Relaxed structures from a DFT study of the reaction Si2H6(g) → Si2H5* + H* (dissociative adsorption) at the two atoms of one dimer (bare Si and bare Si) on clean Si(001)-2×1, with one Ge atom just under the site

They can include metastable forms and reference structures, such as a clean host or a free molecule. Learned potentials proposed many of the starting structures, and made any amorphous part.

A slab (GeH32Si111), relaxed in r2SCAN+rVV10 with the first 64 atoms held:
144
Lattice="15.3748 0 0 0 15.3748 0 0 0 27.5" pbc="T T F"
H 1.922 0.789 6
H 5.766 0.789 6
H 9.609 0.789 6
H 13.453 0.789 6
H 1.922 3.055 6
H 5.766 3.055 6
H 9.609 3.055 6
H 13.453 3.055 6
H 1.922 4.633 6
H 5.766 4.633 6
H 9.609 4.633 6
H 13.453 4.633 6
H 1.922 6.899 6
H 5.766 6.899 6
H 9.609 6.899 6
H 13.453 6.899 6
H 1.922 8.476 6
H 5.766 8.476 6
H 9.609 8.476 6
H 13.453 8.476 6
H 1.922 10.742 6
H 5.766 10.742 6
H 9.609 10.742 6
H 13.453 10.742 6
H 1.922 12.32 6
H 5.766 12.32 6
H 9.609 12.32 6
H 13.453 12.32 6
H 1.922 14.586 6
H 5.766 14.586 6
H 9.609 14.586 6
H 13.453 14.586 6
Si 1.922 1.922 6.968
Si 5.766 1.922 6.968
Si 9.609 1.922 6.968
Si 13.453 1.922 6.968
Si 1.922 5.766 6.968
Si 5.766 5.766 6.968
Si 9.609 5.766 6.968
Si 13.453 5.766 6.968
Si 1.922 9.609 6.968
Si 5.766 9.609 6.968
Si 9.609 9.609 6.968
Si 13.453 9.609 6.968
Si 1.922 13.453 6.968
Si 5.766 13.453 6.968
Si 9.609 13.453 6.968
Si 13.453 13.453 6.968
Si 0 1.922 8.327
Si 3.844 1.922 8.327
Si 7.687 1.922 8.327
Si 11.531 1.922 8.327
Si 0 5.766 8.327
Si 3.844 5.766 8.327
Si 7.687 5.766 8.327
Si 11.531 5.766 8.327
Si 0 9.609 8.327
Si 3.844 9.609 8.327
Si 7.687 9.609 8.327
Si 11.531 9.609 8.327
Si 0 13.453 8.327
Si 3.844 13.453 8.327
Si 7.687 13.453 8.327
Si 11.531 13.453 8.327
Si 3.86 0 9.685
Si 7.624 0 9.682
Si 11.548 0 9.685
Si 15.311 0 9.681
Si 3.904 3.842 9.68
Si 7.671 3.844 9.686
Si 11.595 3.843 9.682
Si 15.356 3.843 9.685
Si 3.857 7.689 9.684
Si 7.624 7.687 9.684
Si 11.546 7.688 9.686
Si 15.308 7.688 9.681
Si 3.91 11.531 9.682
Si 7.674 11.53 9.686
Si 11.598 11.531 9.681
Si 15.361 11.532 9.685
Si 1.89 0 10.94
Si 9.579 0 10.94
Si 1.95 3.843 10.94
Si 9.641 3.844 10.943
Si 1.887 7.688 10.939
Si 9.579 7.686 10.945
Si 1.956 11.532 10.941
Si 9.644 11.528 10.941
Si 5.737 0 11.142
Si 13.426 0 11.141
Si 5.789 3.84 11.138
Si 13.48 3.845 11.143
Si 5.733 7.69 11.14
Si 13.423 7.689 11.142
Si 5.797 11.528 11.143
Si 13.485 11.534 11.14
Si 1.923 1.922 12.267
Si 9.611 1.921 12.269
Si 1.911 5.766 12.264
Si 9.62 5.764 12.268
Si 1.924 9.609 12.267
Si 9.613 9.607 12.272
Si 1.925 13.454 12.268
Si 9.611 13.451 12.265
Si 5.727 5.763 12.533
Si 13.457 9.613 12.548
Si 5.767 13.452 12.548
Si 5.766 1.922 12.553
Si 13.454 1.921 12.55
Si 13.449 5.768 12.552
Si 5.77 9.608 12.556
Si 13.455 13.455 12.551
Si 0.108 1.813 13.803
Si 7.796 1.804 13.805
Si 3.737 2.031 13.804
Si 11.429 2.031 13.805
Si 3.719 5.658 13.802
Si 11.424 5.664 13.806
Si 0.101 5.873 13.803
Ge 7.761 5.867 13.841
Si 0.108 9.504 13.802
Si 7.801 9.508 13.812
Si 3.739 9.716 13.805
Si 11.435 9.727 13.805
Si 3.741 13.347 13.804
Si 11.426 13.352 13.801
Si 0.109 13.561 13.804
Si 7.796 13.557 13.8
Si 2.859 0 14.542
Si 10.534 0.004 14.533
Si 0.99 3.844 14.535
Si 2.846 7.69 14.54
Si 10.549 7.703 14.54
Si 0.998 11.532 14.534
Si 8.683 11.536 14.536
Si 8.694 3.814 14.565
Si 0.633 0 15.262
Si 3.211 3.844 15.265
Si 10.925 3.843 15.271
Si 0.622 7.689 15.261
Si 8.335 7.727 15.309
Si 3.22 11.532 15.263
Si 10.908 11.54 15.264
Si 8.311 15.367 15.263

A slab (GeH38Si113), relaxed in r2SCAN+rVV10 with the first 64 atoms held:
152
Lattice="15.3748 0 0 0 15.3748 0 0 0 27.5" pbc="T T F"
H 1.922 0.789 6
H 5.766 0.789 6
H 9.609 0.789 6
H 13.453 0.789 6
H 1.922 3.055 6
H 5.766 3.055 6
H 9.609 3.055 6
H 13.453 3.055 6
H 1.922 4.633 6
H 5.766 4.633 6
H 9.609 4.633 6
H 13.453 4.633 6
H 1.922 6.899 6
H 5.766 6.899 6
H 9.609 6.899 6
H 13.453 6.899 6
H 1.922 8.476 6
H 5.766 8.476 6
H 9.609 8.476 6
H 13.453 8.476 6
H 1.922 10.742 6
H 5.766 10.742 6
H 9.609 10.742 6
H 13.453 10.742 6
H 1.922 12.32 6
H 5.766 12.32 6
H 9.609 12.32 6
H 13.453 12.32 6
H 1.922 14.586 6
H 5.766 14.586 6
H 9.609 14.586 6
H 13.453 14.586 6
Si 1.922 1.922 6.968
Si 5.766 1.922 6.968
Si 9.609 1.922 6.968
Si 13.453 1.922 6.968
Si 1.922 5.766 6.968
Si 5.766 5.766 6.968
Si 9.609 5.766 6.968
Si 13.453 5.766 6.968
Si 1.922 9.609 6.968
Si 5.766 9.609 6.968
Si 9.609 9.609 6.968
Si 13.453 9.609 6.968
Si 1.922 13.453 6.968
Si 5.766 13.453 6.968
Si 9.609 13.453 6.968
Si 13.453 13.453 6.968
Si 0 1.922 8.327
Si 3.844 1.922 8.327
Si 7.687 1.922 8.327
Si 11.531 1.922 8.327
Si 0 5.766 8.327
Si 3.844 5.766 8.327
Si 7.687 5.766 8.327
Si 11.531 5.766 8.327
Si 0 9.609 8.327
Si 3.844 9.609 8.327
Si 7.687 9.609 8.327
Si 11.531 9.609 8.327
Si 0 13.453 8.327
Si 3.844 13.453 8.327
Si 7.687 13.453 8.327
Si 11.531 13.453 8.327
Si 3.86 0 9.685
Si 7.623 0 9.682
Si 11.55 0 9.686
Si 15.314 0 9.684
Si 3.899 3.843 9.682
Si 7.669 3.845 9.688
Si 11.594 3.843 9.684
Si 15.354 3.842 9.684
Si 3.856 7.689 9.682
Si 7.624 7.687 9.683
Si 11.55 7.687 9.683
Si 15.309 7.688 9.679
Si 3.906 11.53 9.684
Si 7.673 11.53 9.687
Si 11.599 11.532 9.681
Si 15.362 11.533 9.685
Si 1.894 -0.001 10.945
Si 9.578 -0.001 10.939
Si 1.944 3.843 10.943
Si 9.64 3.844 10.945
Si 1.887 7.689 10.935
Si 9.582 7.684 10.938
Si 1.953 11.53 10.947
Si 9.646 11.528 10.939
Si 5.736 0 11.142
Si 13.427 0.001 11.142
Si 5.786 3.842 11.139
Si 13.48 3.844 11.143
Si 5.734 7.691 11.136
Si 13.425 7.688 11.14
Si 5.795 11.527 11.143
Si 13.487 11.535 11.139
Si 1.925 1.922 12.271
Si 9.611 1.919 12.27
Si 1.905 5.767 12.257
Si 9.622 5.767 12.268
Si 1.926 9.607 12.266
Si 9.623 9.603 12.264
Si 1.927 13.453 12.273
Si 9.612 13.451 12.267
Si 5.72 5.768 12.533
Si 13.46 5.767 12.55
Si 13.47 9.613 12.542
Si 5.764 13.451 12.549
Si 5.764 1.922 12.551
Si 13.457 1.921 12.553
Si 5.768 9.605 12.555
Si 13.458 13.455 12.552
Si 0.112 1.82 13.807
Si 7.793 1.802 13.802
Si 3.74 2.034 13.81
Si 11.429 2.029 13.807
Si 3.696 5.675 13.775
Si 11.433 5.663 13.801
Si 0.107 5.889 13.807
Ge 7.759 5.87 13.837
Si 0.115 9.485 13.803
Si 7.808 9.508 13.794
Si 3.725 9.697 13.787
Si 11.447 9.731 13.796
Si 3.743 13.343 13.812
Si 11.428 13.354 13.803
Si 0.111 13.558 13.806
Si 7.792 13.558 13.8
Si 2.864 0.001 14.545
Si 10.532 0.004 14.539
Si 0.994 3.858 14.525
Si 10.577 7.706 14.534
Si 0.987 11.519 14.524
Si 8.684 11.536 14.527
Si 8.689 3.814 14.558
Si 2.906 7.688 14.696
Si 3.215 3.864 15.247
Si 3.208 11.513 15.243
Si 0.639 0.001 15.257
Si 10.916 3.845 15.266
Si 0.585 7.689 15.316
Si 8.359 7.734 15.291
Si 10.906 11.538 15.261
Si 8.306 15.366 15.265
H 5.57 6.511 16.247
H 3.512 7.776 16.372
H 6.209 10.215 16.366
Si 4.835 7.443 17.129
Si 5.859 9.492 17.612
H 4.324 6.732 18.327
H 7.077 9.208 18.41
H 4.904 10.292 18.417

A slab (GeH38Si113), relaxed in r2SCAN+rVV10 with the first 64 atoms held:
152
Lattice="15.3748 0 0 0 15.3748 0 0 0 27.5" pbc="T T F"
H 1.922 0.789 6
H 5.766 0.789 6
H 9.609 0.789 6
H 13.453 0.789 6
H 1.922 3.055 6
H 5.766 3.055 6
H 9.609 3.055 6
H 13.453 3.055 6
H 1.922 4.633 6
H 5.766 4.633 6
H 9.609 4.633 6
H 13.453 4.633 6
H 1.922 6.899 6
H 5.766 6.899 6
H 9.609 6.899 6
H 13.453 6.899 6
H 1.922 8.476 6
H 5.766 8.476 6
H 9.609 8.476 6
H 13.453 8.476 6
H 1.922 10.742 6
H 5.766 10.742 6
H 9.609 10.742 6
H 13.453 10.742 6
H 1.922 12.32 6
H 5.766 12.32 6
H 9.609 12.32 6
H 13.453 12.32 6
H 1.922 14.586 6
H 5.766 14.586 6
H 9.609 14.586 6
H 13.453 14.586 6
Si 1.922 1.922 6.968
Si 5.766 1.922 6.968
Si 9.609 1.922 6.968
Si 13.453 1.922 6.968
Si 1.922 5.766 6.968
Si 5.766 5.766 6.968
Si 9.609 5.766 6.968
Si 13.453 5.766 6.968
Si 1.922 9.609 6.968
Si 5.766 9.609 6.968
Si 9.609 9.609 6.968
Si 13.453 9.609 6.968
Si 1.922 13.453 6.968
Si 5.766 13.453 6.968
Si 9.609 13.453 6.968
Si 13.453 13.453 6.968
Si 0 1.922 8.327
Si 3.844 1.922 8.327
Si 7.687 1.922 8.327
Si 11.531 1.922 8.327
Si 0 5.766 8.327
Si 3.844 5.766 8.327
Si 7.687 5.766 8.327
Si 11.531 5.766 8.327
Si 0 9.609 8.327
Si 3.844 9.609 8.327
Si 7.687 9.609 8.327
Si 11.531 9.609 8.327
Si 0 13.453 8.327
Si 3.844 13.453 8.327
Si 7.687 13.453 8.327
Si 11.531 13.453 8.327
Si 3.862 0 9.686
Si 7.627 -0.001 9.685
Si 11.548 -0.001 9.685
Si 15.311 -0.001 9.682
Si 3.907 3.843 9.682
Si 7.672 3.845 9.689
Si 11.59 3.844 9.685
Si 15.357 3.844 9.686
Si 3.861 7.687 9.682
Si 7.623 7.686 9.682
Si 11.545 7.688 9.683
Si 15.31 7.687 9.678
Si 3.911 11.531 9.683
Si 7.668 11.533 9.684
Si 11.591 11.531 9.682
Si 15.361 11.532 9.683
Si 9.583 -0.001 10.946
Si 1.952 3.842 10.941
Si 1.891 7.684 10.932
Si 9.576 7.685 10.94
Si 1.956 11.53 10.939
Si 9.634 11.534 10.939
Si 1.891 15.372 10.941
Si 9.639 3.85 10.953
Si 5.739 0.001 11.145
Si 13.425 -0.001 11.14
Si 5.792 3.843 11.144
Si 13.479 3.844 11.141
Si 5.734 7.689 11.14
Si 13.425 7.686 11.135
Si 5.796 11.527 11.147
Si 13.483 11.535 11.133
Si 1.923 1.92 12.268
Si 9.615 1.921 12.272
Si 1.912 5.767 12.265
Si 9.623 5.772 12.276
Si 1.928 9.602 12.258
Si 9.601 9.614 12.253
Si 1.924 13.45 12.27
Si 9.615 13.451 12.275
Si 13.453 1.92 12.547
Si 5.741 5.768 12.543
Si 13.448 5.768 12.548
Si 13.457 9.613 12.532
Si 13.453 13.451 12.549
Si 5.772 1.923 12.557
Si 5.776 9.603 12.558
Si 5.767 13.453 12.552
Si 11.414 9.712 13.743
Si 0.105 1.813 13.8
Si 7.804 1.812 13.808
Si 3.738 2.027 13.805
Si 11.433 2.029 13.807
Si 3.723 5.662 13.803
Si 11.422 5.674 13.795
Si 0.097 5.872 13.798
Si 0.109 9.499 13.781
Si 7.807 9.493 13.814
Si 3.738 9.709 13.802
Si 3.739 13.345 13.807
Si 11.433 13.341 13.814
Si 0.105 13.557 13.801
Si 7.795 13.563 13.806
Ge 7.775 5.897 13.86
Si 2.854 -0.001 14.542
Si 0.986 3.844 14.532
Si 2.841 7.688 14.548
Si 0.988 11.525 14.528
Si 8.672 11.529 14.515
Si 10.55 15.373 14.545
Si 8.7 3.832 14.555
Si 10.642 7.71 14.683
Si 10.897 11.501 15.235
Si 3.207 3.844 15.258
Si 10.927 3.853 15.256
Si 0.601 7.692 15.258
Si 3.21 11.524 15.259
Si 0.627 15.373 15.257
Si 8.326 15.372 15.262
Si 8.334 7.742 15.371
H 11.658 7.78 16.155
H 13.871 10.361 16.174
Si 11.862 8.319 17.6
Si 13.482 10.021 17.565
H 10.519 8.743 18.049
H 12.907 11.208 18.241
H 12.279 7.081 18.302
H 14.675 9.54 18.308

A slab (GeH38Si113), relaxed in r2SCAN+rVV10 with the first 64 atoms held:
152
Lattice="15.3748 0 0 0 15.3748 0 0 0 27.5" pbc="T T F"
H 1.922 0.789 6
H 5.766 0.789 6
H 9.609 0.789 6
H 13.453 0.789 6
H 1.922 3.055 6
H 5.766 3.055 6
H 9.609 3.055 6
H 13.453 3.055 6
H 1.922 4.633 6
H 5.766 4.633 6
H 9.609 4.633 6
H 13.453 4.633 6
H 1.922 6.899 6
H 5.766 6.899 6
H 9.609 6.899 6
H 13.453 6.899 6
H 1.922 8.476 6
H 5.766 8.476 6
H 9.609 8.476 6
H 13.453 8.476 6
H 1.922 10.742 6
H 5.766 10.742 6
H 9.609 10.742 6
H 13.453 10.742 6
H 1.922 12.32 6
H 5.766 12.32 6
H 9.609 12.32 6
H 13.453 12.32 6
H 1.922 14.586 6
H 5.766 14.586 6
H 9.609 14.586 6
H 13.453 14.586 6
Si 1.922 1.922 6.968
Si 5.766 1.922 6.968
Si 9.609 1.922 6.968
Si 13.453 1.922 6.968
Si 1.922 5.766 6.968
Si 5.766 5.766 6.968
Si 9.609 5.766 6.968
Si 13.453 5.766 6.968
Si 1.922 9.609 6.968
Si 5.766 9.609 6.968
Si 9.609 9.609 6.968
Si 13.453 9.609 6.968
Si 1.922 13.453 6.968
Si 5.766 13.453 6.968
Si 9.609 13.453 6.968
Si 13.453 13.453 6.968
Si 0 1.922 8.327
Si 3.844 1.922 8.327
Si 7.687 1.922 8.327
Si 11.531 1.922 8.327
Si 0 5.766 8.327
Si 3.844 5.766 8.327
Si 7.687 5.766 8.327
Si 11.531 5.766 8.327
Si 0 9.609 8.327
Si 3.844 9.609 8.327
Si 7.687 9.609 8.327
Si 11.531 9.609 8.327
Si 0 13.453 8.327
Si 3.844 13.453 8.327
Si 7.687 13.453 8.327
Si 11.531 13.453 8.327
Si 3.863 0 9.686
Si 7.625 0 9.682
Si 11.55 0 9.684
Si 15.315 0 9.682
Si 3.901 3.843 9.683
Si 7.669 3.844 9.687
Si 11.594 3.844 9.683
Si 15.354 3.843 9.683
Si 3.855 7.688 9.684
Si 7.623 7.687 9.682
Si 11.547 7.688 9.686
Si 15.308 7.688 9.679
Si 3.908 11.53 9.685
Si 7.673 11.531 9.687
Si 11.598 11.531 9.681
Si 15.362 11.532 9.684
Si 1.894 -0.001 10.942
Si 9.581 -0.001 10.939
Si 1.944 3.845 10.942
Si 9.64 3.844 10.944
Si 1.884 7.688 10.939
Si 9.578 7.685 10.943
Si 1.953 11.531 10.945
Si 9.645 11.527 10.941
Si 13.428 0 11.138
Si 5.788 3.839 11.14
Si 13.48 3.848 11.142
Si 5.735 7.691 11.137
Si 13.424 7.688 11.14
Si 5.796 11.53 11.145
Si 13.486 11.532 11.138
Si 5.74 15.373 11.143
Si 1.924 1.922 12.267
Si 9.615 1.92 12.269
Si 1.902 5.764 12.261
Si 9.619 5.765 12.269
Si 1.922 9.609 12.265
Si 9.616 9.606 12.272
Si 1.927 13.455 12.271
Si 9.616 13.451 12.266
Si 13.457 1.922 12.544
Si 5.723 5.766 12.533
Si 13.467 9.612 12.545
Si 13.461 13.453 12.546
Si 5.771 1.919 12.554
Si 13.457 5.77 12.552
Si 5.77 9.606 12.555
Si 5.769 13.453 12.554
Si 0.107 1.818 13.799
Si 7.802 1.801 13.807
Si 3.74 2.024 13.801
Si 11.435 2.033 13.802
Si 3.698 5.67 13.771
Si 11.429 5.668 13.802
Si 0.102 5.891 13.815
Ge 7.758 5.868 13.842
Si 0.114 9.49 13.807
Si 7.801 9.51 13.81
Si 3.726 9.705 13.778
Si 11.443 9.725 13.8
Si 3.741 13.344 13.811
Si 11.434 13.35 13.798
Si 0.111 13.557 13.803
Si 7.801 13.56 13.803
Si 10.555 0.003 14.536
Si 0.981 3.855 14.525
Si 10.559 7.705 14.543
Si 0.993 11.522 14.527
Si 8.692 11.536 14.531
Si 2.848 15.372 14.54
Si 8.698 3.815 14.56
Si 2.918 7.691 14.688
Si 3.21 3.85 15.236
Si 3.216 11.514 15.245
Si 0.623 0.002 15.258
Si 10.927 3.847 15.267
Si 0.602 7.695 15.313
Si 8.341 7.73 15.308
Si 10.916 11.537 15.26
Si 8.332 15.366 15.265
H 3.681 7.86 16.279
H 5.421 6.196 16.52
Si 4.433 6.962 17.311
H 1.607 5.542 17.676
H 5.113 8.017 18.103
Si 2.814 5.758 18.503
H 3.41 4.473 18.935
H 2.464 6.579 19.691
